Relaxed structures: P6/mmm YCu5(10-10) on C2/m Ni3Sn4(100)

4 cells of YCu5(10-10) on 4 of Ni3Sn4(100), with [1-213] along [011]; the film is strained by +4.4% and +0.5% in the plane and −2.1% along its normal. The learned potential PET-MAD placed the film on the substrate, for up to three pairs of terminations. DFT then relaxed up to 6 Å on each side of the interface, with the rest of the substrate held and the rest of the film rigid, and the same atoms of each slab alone.

The interface (60 Cu, 24 Ni, 32 Sn and 12 Y atoms), relaxed in r2SCAN+rVV10:
128
Lattice="4.0406 5.2005 0 -8.0812 10.401 0 0 0 38.4" pbc="T T F"
Sn -2.023 5.794 7.614
Sn 2.018 5.794 7.614
Sn -6.063 10.994 7.614
Sn -2.023 10.994 7.614
Sn -0.004 3.583 8.549
Sn -4.044 8.783 8.549
Sn -0.004 8.783 8.549
Sn -4.044 13.984 8.549
Ni -0.004 1.033 9.333
Ni -4.044 6.234 9.333
Ni -0.004 6.234 9.333
Ni -4.044 11.434 9.333
Ni -2.021 4.712 10.066
Ni 2.02 4.712 10.066
Ni -6.061 9.912 10.066
Ni -2.021 9.912 10.066
Sn -2.023 7.347 10.513
Sn 2.018 7.347 10.513
Sn -6.064 12.547 10.513
Sn -2.023 12.547 10.513
Sn -0.001 4.986 11.682
Sn -4.042 10.187 11.682
Sn -0.001 10.187 11.682
Sn -4.042 15.387 11.682
Ni -2.021 3.622 12.559
Ni 2.019 3.622 12.559
Ni -6.062 8.822 12.559
Ni -2.021 8.822 12.559
Sn -0.001 2.212 13.368
Sn -4.057 7.418 13.397
Sn -0.007 7.42 13.401
Sn -4.021 12.623 13.398
Sn -2.039 5.109 14.543
Sn 2.025 5.167 14.533
Sn -6.049 10.336 14.566
Sn -2.028 10.316 14.617
Ni -6.039 13.023 15.019
Ni -1.996 7.733 15.091
Ni 1.997 7.745 15.074
Ni -2.06 12.965 15.17
Ni -4.037 6.217 15.734
Ni 0.008 1.099 15.782
Ni -0.013 6.215 15.816
Ni -4.018 11.474 15.787
Sn -0.011 3.643 16.409
Sn -4.05 8.749 16.389
Sn -0.021 8.859 16.517
Sn -4.072 14.227 16.542
Sn -5.99 11.983 17.354
Sn -1.986 6.528 17.462
Sn 1.954 6.698 17.518
Sn -2.244 12.242 17.82
Ni -4.237 5.583 18.148
Ni -3.853 10.383 18.142
Ni 0.131 0.392 18.377
Ni -0.111 5.014 18.413
Cu -0.054 2.586 19.442
Cu -6.911 8.983 19.632
Y -2.88 3.847 19.675
Y 2.145 4.528 19.683
Cu -1.961 10.302 19.733
Cu -0.953 6.642 19.831
Y -3.836 7.883 19.75
Y -5.009 11.435 20.083
Cu 0.391 0.551 20.966
Cu -0.387 4.516 21.007
Cu -2.36 12.311 21.147
Cu -1.363 8.482 21.251
Cu -1.169 2.244 21.791
Cu 0.356 6.761 21.85
Cu -0.591 10.719 21.773
Cu -4.191 13.854 21.841
Cu 1.278 2.768 21.854
Cu -2.139 6.139 21.9
Cu -5.792 9.355 21.908
Cu -3.164 10.048 21.915
Cu -2.94 3.847 22.537
Cu 2.103 5.131 22.482
Cu -3.935 7.761 22.576
Cu -4.962 11.642 22.741
Y -0.402 4.449 23.918
Cu -3.451 5.775 23.95
Cu 1.627 7.077 23.926
Y -7.522 10.94 23.926
Cu -5.493 13.619 23.949
Y -1.403 8.344 23.992
Cu -4.459 9.658 23.977
Y -2.386 12.234 23.964
Cu -2.94 3.829 25.332
Cu 2.111 5.13 25.332
Cu -3.95 7.73 25.332
Cu -4.96 11.63 25.332
Cu -1.173 2.206 26.062
Cu 1.354 2.856 26.06
Cu -2.183 6.106 26.062
Cu 0.343 6.756 26.06
Cu -5.717 9.356 26.06
Cu -3.193 10.007 26.062
Cu -0.667 10.656 26.06
Cu -4.203 13.907 26.062
Cu -0.417 4.479 26.772
Cu -1.427 8.379 26.772
Cu -7.488 10.98 26.772
Cu -2.437 12.28 26.772
Cu 0.091 2.529 28.158
Y -2.944 3.829 28.159
Y 2.107 5.129 28.159
Cu -0.919 6.43 28.158
Y -3.954 7.729 28.159
Cu -6.98 9.03 28.158
Cu -1.929 10.33 28.158
Y -4.964 11.629 28.159
Cu -0.417 4.478 29.677
Cu -1.427 8.378 29.677
Cu -7.488 10.979 29.677
Cu -2.437 12.279 29.677
Cu -1.248 2.183 30.147
Cu -2.258 6.084 30.147
Cu -3.268 9.984 30.147
Cu -4.279 13.884 30.147
Cu 1.425 2.871 30.15
Cu 0.415 6.771 30.15
Cu -5.646 9.372 30.15
Cu -0.596 10.672 30.15
Cu -2.941 3.827 30.843
Cu 2.109 5.128 30.843
Cu -3.952 7.728 30.843
Cu -4.962 11.628 30.843

The strained slab of P6/mmm YCu5(10-10) alone (60 Cu and 12 Y atoms), relaxed in r2SCAN+rVV10:
72
Lattice="4.0406 5.2005 0 -8.0812 10.401 0 0 0 25.6" pbc="T T F"
Cu 0.086 2.522 7.247
Cu -0.931 6.421 7.247
Cu -6.985 9.023 7.247
Cu -1.94 10.322 7.247
Y -2.946 3.822 7.321
Y 2.103 5.118 7.322
Y -3.955 7.723 7.322
Y -4.967 11.619 7.321
Cu -0.423 4.472 8.609
Cu -1.43 8.373 8.608
Cu -7.493 10.973 8.608
Cu -2.442 12.274 8.608
Cu -1.207 2.192 9.29
Cu 1.372 2.851 9.293
Cu -2.216 6.093 9.293
Cu 0.362 6.751 9.291
Cu -5.698 9.352 9.293
Cu -3.225 9.993 9.294
Cu -0.648 10.653 9.291
Cu -4.237 13.893 9.291
Cu -2.947 3.822 10.07
Cu 2.104 5.122 10.071
Cu -3.957 7.723 10.071
Cu -4.967 11.623 10.07
Cu -3.452 5.771 11.433
Cu 1.599 7.072 11.433
Cu -4.462 9.672 11.434
Cu -5.471 13.573 11.433
Y -0.421 4.468 11.452
Y -1.43 8.369 11.452
Y -7.492 10.968 11.452
Y -2.441 12.269 11.452
Cu -2.946 3.822 12.809
Cu 2.104 5.122 12.809
Cu -3.956 7.722 12.809
Cu -4.967 11.622 12.809
Cu -1.179 2.198 13.539
Cu 1.347 2.848 13.537
Cu -2.19 6.098 13.539
Cu 0.337 6.748 13.537
Cu -5.724 9.348 13.537
Cu -3.2 9.999 13.539
Cu -0.673 10.649 13.537
Cu -4.21 13.899 13.539
Cu -0.423 4.471 14.248
Cu -1.433 8.371 14.248
Cu -7.494 10.972 14.248
Cu -2.444 12.272 14.248
Cu 0.084 2.522 15.634
Y -2.95 3.821 15.636
Y 2.101 5.121 15.636
Cu -0.926 6.422 15.634
Y -3.96 7.721 15.636
Cu -6.987 9.022 15.634
Cu -1.936 10.322 15.634
Y -4.97 11.621 15.636
Cu -0.424 4.47 17.153
Cu -1.434 8.371 17.153
Cu -7.495 10.971 17.153
Cu -2.444 12.271 17.153
Cu -1.255 2.175 17.624
Cu 1.418 2.863 17.627
Cu -2.265 6.076 17.624
Cu 0.408 6.764 17.627
Cu -5.653 9.364 17.627
Cu -3.275 9.976 17.624
Cu -0.602 10.664 17.627
Cu -4.285 13.877 17.624
Cu -2.948 3.82 18.32
Cu 2.103 5.12 18.32
Cu -3.958 7.72 18.32
Cu -4.968 11.62 18.32

The interface (60 Cu, 24 Ni, 32 Sn and 12 Y atoms), relaxed in r2SCAN+rVV10:
128
Lattice="4.0406 5.2005 0 -8.0812 10.401 0 0 0 35.84" pbc="T T F"
Sn -2.023 5.794 6.511
Sn 2.018 5.794 6.511
Sn -6.063 10.994 6.511
Sn -2.023 10.994 6.511
Sn -0.004 3.583 7.445
Sn -4.044 8.783 7.445
Sn -0.004 8.783 7.445
Sn -4.044 13.984 7.445
Ni -0.004 1.033 8.229
Ni -4.044 6.234 8.229
Ni -0.004 6.234 8.229
Ni -4.044 11.434 8.229
Ni -2.021 4.712 8.962
Ni 2.02 4.712 8.962
Ni -6.061 9.912 8.962
Ni -2.021 9.912 8.962
Sn -2.023 7.347 9.409
Sn 2.018 7.347 9.409
Sn -6.064 12.547 9.409
Sn -2.023 12.547 9.409
Sn -0.001 4.986 10.578
Sn -4.042 10.187 10.578
Sn -0.001 10.187 10.578
Sn -4.042 15.387 10.578
Ni -2.021 3.622 11.455
Ni 2.019 3.622 11.455
Ni -6.062 8.822 11.455
Ni -2.021 8.822 11.455
Sn -0.02 2.223 12.32
Sn -4.021 7.417 12.283
Sn 0.004 7.432 12.323
Sn -4.055 12.614 12.257
Sn 1.95 5.143 13.45
Sn -6.069 10.358 13.43
Sn -1.994 10.351 13.435
Sn -1.986 5.135 13.479
Ni -6.026 7.786 13.928
Ni 1.95 2.55 14.021
Ni -2.001 2.598 14.03
Ni -2.025 7.784 13.983
Ni -4.044 11.455 14.614
Ni -0.009 1.048 14.724
Ni -4.018 6.286 14.718
Ni -0.031 6.295 14.77
Sn -4.082 13.976 15.152
Sn -4.011 8.949 15.338
Sn 0.014 8.897 15.359
Sn 0.025 3.732 15.535
Sn -1.945 12.05 16.345
Sn 2.023 6.617 16.354
Sn -2.097 6.756 16.441
Sn -6.16 11.745 16.566
Ni -3.917 10.727 17.037
Ni -4.137 15.405 17.028
Ni -0.229 10.45 17.239
Ni 0.048 5.532 17.353
Cu -2.489 9.065 18.012
Cu -3.953 13.049 17.985
Cu -2.081 4.911 18.226
Cu -0.527 1.517 18.438
Cu 1.439 7.929 18.835
Cu 2.496 4.315 18.873
Cu -3.51 6.886 18.922
Cu -1.038 7.313 18.894
Cu -2.085 11.373 18.881
Cu -0.092 3.708 18.966
Cu -7.104 10.008 19.07
Cu -4.475 10.745 19.227
Cu -6.33 12.37 19.419
Cu -5.304 8.445 19.508
Cu -0.284 9.68 19.498
Cu 0.742 5.819 19.713
Y -2.777 9.093 20.947
Y -3.806 13.025 20.942
Cu 1.291 3.833 20.996
Y -1.827 5.174 20.971
Cu -4.826 6.474 20.96
Cu 0.196 7.795 20.998
Y -0.75 1.277 21.081
Cu -5.864 10.38 21.075
Cu 0.724 5.815 22.359
Cu -5.311 8.412 22.389
Cu -0.285 9.733 22.371
Cu -6.31 12.335 22.413
Cu -0.026 3.548 23.114
Cu 2.498 4.199 23.116
Cu -3.563 6.799 23.116
Cu -1.036 7.449 23.114
Cu 1.488 8.099 23.116
Cu -7.097 10.049 23.114
Cu -4.573 10.699 23.116
Cu -2.046 11.349 23.114
Cu -0.784 1.272 23.843
Cu -1.794 5.172 23.843
Cu -2.804 9.072 23.843
Cu -3.814 12.973 23.843
Cu -1.288 3.223 25.207
Y 0.73 5.824 25.204
Cu -2.298 7.123 25.207
Y -5.331 8.424 25.204
Y -0.28 9.724 25.204
Cu -3.308 11.024 25.207
Y -6.341 12.324 25.204
Cu -4.319 14.924 25.207
Cu -0.786 1.271 26.563
Cu -1.796 5.172 26.563
Cu -2.807 9.072 26.563
Cu -3.817 12.972 26.563
Cu -0.042 3.544 27.329
Cu 2.513 4.201 27.326
Cu -3.548 6.801 27.326
Cu -1.052 7.445 27.329
Cu 1.502 8.101 27.326
Cu -7.113 10.045 27.329
Cu -4.558 10.701 27.326
Cu -2.062 11.345 27.329
Cu 0.733 5.822 28.032
Cu -5.327 8.422 28.032
Cu -0.277 9.723 28.032
Cu -6.338 12.323 28.032
Y -0.783 1.268 29.3
Y -1.793 5.169 29.3
Y -2.803 9.069 29.3
Y -3.814 12.97 29.3
Cu 1.233 3.872 29.371
Cu -4.827 6.473 29.371
Cu 0.223 7.773 29.371
Cu -5.838 10.373 29.371

The strained slab of P6/mmm YCu5(10-10) alone (60 Cu and 12 Y atoms), relaxed in r2SCAN+rVV10:
72
Lattice="4.0406 5.2005 0 -8.0812 10.401 0 0 0 25.6" pbc="T T F"
Cu -0.773 1.291 7.292
Cu -1.789 5.189 7.292
Cu -2.798 9.09 7.292
Cu -3.807 12.991 7.293
Cu -0.084 3.55 7.962
Cu 2.573 4.233 7.962
Cu -3.489 6.832 7.961
Cu -1.094 7.449 7.962
Cu 1.563 8.131 7.961
Cu -7.153 10.049 7.961
Cu -4.5 10.732 7.96
Cu -2.104 11.349 7.962
Cu 0.74 5.841 8.423
Cu -5.321 8.441 8.423
Cu -0.27 9.741 8.42
Cu -6.331 12.342 8.419
Y -0.774 1.29 9.957
Cu 1.245 3.891 9.953
Y -1.786 5.191 9.956
Cu -4.816 6.49 9.953
Cu 0.234 7.792 9.953
Y -2.794 9.091 9.957
Cu -5.826 10.393 9.953
Y -3.806 12.991 9.957
Cu 0.74 5.842 11.348
Cu -5.321 8.442 11.347
Cu -0.27 9.742 11.349
Cu -6.331 12.343 11.349
Cu -0.017 3.567 12.063
Cu 2.507 4.217 12.066
Cu -3.554 6.817 12.066
Cu -1.028 7.467 12.063
Cu 1.497 8.117 12.066
Cu -7.088 10.067 12.063
Cu -4.564 10.718 12.066
Cu -2.038 11.367 12.063
Cu -0.775 1.29 12.793
Cu -1.785 5.191 12.793
Cu -2.796 9.091 12.793
Cu -3.806 12.991 12.793
Cu -1.279 3.241 14.157
Y 0.738 5.842 14.154
Cu -2.29 7.142 14.157
Y -5.322 8.442 14.154
Y -0.272 9.742 14.154
Cu -3.3 11.042 14.157
Y -6.333 12.342 14.154
Cu -4.31 14.943 14.157
Cu -0.778 1.29 15.513
Cu -1.788 5.19 15.513
Cu -2.798 9.09 15.513
Cu -3.808 12.991 15.513
Cu -0.033 3.563 16.279
Cu 2.521 4.219 16.276
Cu -3.54 6.819 16.276
Cu -1.044 7.463 16.279
Cu 1.511 8.12 16.276
Cu -7.105 10.063 16.279
Cu -4.55 10.72 16.276
Cu -2.054 11.364 16.279
Cu 0.742 5.841 16.982
Cu -5.319 8.441 16.982
Cu -0.268 9.741 16.982
Cu -6.329 12.341 16.982
Y -0.774 1.287 18.249
Y -1.785 5.187 18.249
Y -2.795 9.088 18.249
Y -3.805 12.988 18.249
Cu 1.242 3.891 18.321
Cu -4.819 6.491 18.321
Cu 0.232 7.791 18.321
Cu -5.829 10.391 18.321

The interface (60 Cu, 24 Ni, 32 Sn and 12 Y atoms), relaxed in r2SCAN+rVV10:
128
Lattice="4.0406 5.2005 0 -8.0812 10.401 0 0 0 38.4" pbc="T T F"
Sn -2.022 3.26 7.538
Sn 2.019 3.26 7.538
Sn -6.062 8.461 7.538
Sn -2.022 8.461 7.538
Ni -0.002 2.052 8.455
Ni -4.043 7.253 8.455
Ni -0.002 7.253 8.455
Ni -4.043 12.453 8.455
Sn -2.021 5.788 9.12
Sn 2.02 5.788 9.12
Sn -6.061 10.989 9.12
Sn -2.021 10.989 9.12
Sn -0.001 3.597 10.335
Sn -4.042 8.798 10.335
Sn -0.001 8.798 10.335
Sn -4.042 13.998 10.335
Ni -0.002 0.982 10.88
Ni -4.043 6.183 10.88
Ni -0.002 6.183 10.88
Ni -4.043 11.383 10.88
Ni -2.021 4.711 11.648
Ni 2.02 4.711 11.648
Ni -6.062 9.911 11.648
Ni -2.021 9.911 11.648
Sn -2.023 7.305 12.163
Sn 2.017 7.305 12.163
Sn -6.064 12.505 12.163
Sn -2.023 12.505 12.163
Sn 0.001 5.053 13.323
Sn -4.052 10.204 13.337
Sn -0.03 10.245 13.345
Sn -4.016 15.397 13.329
Ni 2.045 3.615 14.113
Ni -2.03 3.671 14.151
Ni -6.046 8.793 14.213
Ni -2.072 8.829 14.232
Sn 0.007 2.287 14.873
Sn -0.036 7.502 14.968
Sn -4.019 12.585 15.023
Sn -4.051 7.385 15.117
Sn 2.009 5.117 16.084
Sn -2.041 5.126 16.246
Sn -5.987 10.288 16.294
Sn -2.087 10.276 16.392
Ni 2.081 7.711 16.588
Ni -6.075 12.886 16.573
Ni -2.01 7.708 16.849
Ni -2.081 12.903 16.758
Ni -0.008 1.05 17.134
Ni 0.043 6.165 17.192
Ni -4.087 6.08 17.512
Ni -4.068 11.44 17.604
Sn -4.204 14.117 17.85
Sn 0.111 3.554 18.006
Sn 0.22 8.681 17.992
Sn -4.135 8.625 18.114
Cu 1.997 7.789 19.592
Y -0.725 5.887 19.73
Y 0.604 1.078 19.773
Cu 2.258 3.898 19.824
Cu -3.676 6.583 19.832
Y -1.805 9.458 19.932
Cu -4.564 10.509 19.856
Y -2.52 12.85 19.911
Cu -3.049 4.579 21.08
Cu 1.949 5.908 21.189
Cu -4.15 8.504 21.3
Cu -5.129 12.393 21.26
Cu -1.309 2.981 21.88
Cu -2.346 6.903 21.914
Cu 0.237 7.596 21.873
Cu -5.901 10.106 21.921
Cu -4.383 14.653 21.895
Cu 1.199 3.634 21.957
Cu -3.379 10.79 22.017
Cu -0.8 11.399 21.966
Cu 0.431 1.347 22.618
Cu -0.555 5.275 22.555
Cu -1.575 9.136 22.684
Cu -2.586 13.051 22.693
Cu -0.098 3.312 24.01
Y -3.063 4.605 23.984
Y 1.935 5.939 24.003
Cu -1.066 7.188 24.013
Cu -7.145 9.818 24.021
Y -5.15 12.456 24.041
Y -4.111 8.528 24.072
Cu -2.07 11.103 24.052
Cu 0.437 1.355 25.404
Cu -0.574 5.255 25.404
Cu -1.584 9.156 25.404
Cu -2.594 13.056 25.404
Cu -1.331 2.981 26.132
Cu 1.193 3.632 26.134
Cu -2.341 6.882 26.132
Cu 0.183 7.532 26.134
Cu -5.878 10.132 26.134
Cu -3.351 10.782 26.132
Cu -0.827 11.432 26.134
Cu -4.361 14.682 26.132
Cu -3.101 4.605 26.844
Cu 1.949 5.905 26.844
Cu -4.111 8.505 26.844
Cu -5.122 12.405 26.844
Y 0.433 1.354 28.232
Cu 2.457 3.955 28.23
Y -0.577 5.254 28.232
Cu -3.604 6.556 28.23
Cu 1.447 7.856 28.23
Y -1.587 9.155 28.232
Cu -4.614 10.456 28.23
Y -2.598 13.055 28.232
Cu -3.101 4.604 29.749
Cu 1.949 5.904 29.749
Cu -4.112 8.504 29.749
Cu -5.122 12.405 29.749
Cu -1.26 2.997 30.223
Cu 1.118 3.609 30.219
Cu -2.27 6.897 30.223
Cu 0.108 7.51 30.219
Cu -5.953 10.11 30.219
Cu -3.28 10.798 30.223
Cu -0.902 11.41 30.219
Cu -4.29 14.698 30.223
Cu 0.435 1.353 30.916
Cu -0.575 5.253 30.916
Cu -1.585 9.154 30.916
Cu -2.595 13.054 30.916
